Relaxed crystal structures

RuVO5 (P4/n), relaxed in r2SCAN+U:
{"group": "P4/n", "origin": 2, "cell": {"a": 6.62, "c": 3.738}, "sites": [["Ru", "2c", 0.25, 0.25, 0.2587], ["V", "2b", 0.25, 0.75, 0.5], ["O", "2c", 0.25, 0.25, 0.7572], ["O", "8g", 0.3038, 0.5392, 0.2512]]}

TiVO4 (Cmmm), relaxed in r2SCAN+U:
{"group": "Cmmm", "cell": {"a": 6.413, "b": 6.467, "c": 5.879}, "sites": [["Ti", "4k", 0, 0, 0.2478], ["V", "2b", 0.5, 0, 0], ["V", "2c", 0.5, 0, 0.5], ["O", "4g", 0.1964, 0, 0], ["O", "4h", 0.2028, 0, 0.5], ["O", "8n", 0, 0.3048, 0.245]]}

V2TcO7 (Cmmm), relaxed in r2SCAN+U:
{"group": "Cmmm", "cell": {"a": 14.252, "b": 3.713, "c": 5.529}, "sites": [["Tc", "2a", 0, 0, 0], ["O", "2b", 0.5, 0, 0], ["O", "8o", 0.0977, 0, 0.2537], ["V", "4h", 0.1648, 0, 0.5], ["O", "4h", 0.3006, 0, 0.5]]}

V2Tc2O9 (Immm), relaxed in r2SCAN+U:
{"group": "Immm", "cell": {"a": 14.28, "b": 3.791, "c": 6.684}, "sites": [["Tc", "4e", 0.1288, 0, 0], ["V", "4f", 0.3014, 0.5, 0], ["O", "2a", 0, 0, 0], ["O", "4e", 0.2723, 0, 0], ["O", "4f", 0.1637, 0.5, 0], ["O", "8m", 0.1297, 0, 0.2976]]}

V2Tc2O9 (C2/m), relaxed in r2SCAN+U:
{"group": "C2/m", "cell": {"a": 15.032, "b": 3.781, "c": 6.448, "beta": 108.37}, "sites": [["V", "4i", 0.2026, 0, 0.6672], ["Tc", "4i", 0.1256, 0, 0.151], ["O", "2a", 0, 0, 0], ["O", "4i", 0.1069, 0, 0.4378], ["O", "4i", 0.16, 0, 0.873], ["O", "4i", 0.2659, 0, 0.3481], ["O", "4i", 0.3424, 0, 0.8182]]}

RuVO5 (Imma), relaxed in r2SCAN+U:
{"group": "Imma", "cell": {"a": 3.689, "b": 5.458, "c": 19.568}, "sites": [["Ru", "4e", 0, 0.25, 0.063], ["V", "4e", 0, 0.75, 0.1869], ["O", "4a", 0, 0, 0], ["O", "4e", 0.5, 0.25, 0.069], ["O", "8h", 0, 0.5014, 0.1389], ["O", "4e", 0, 0.75, 0.2865]]}
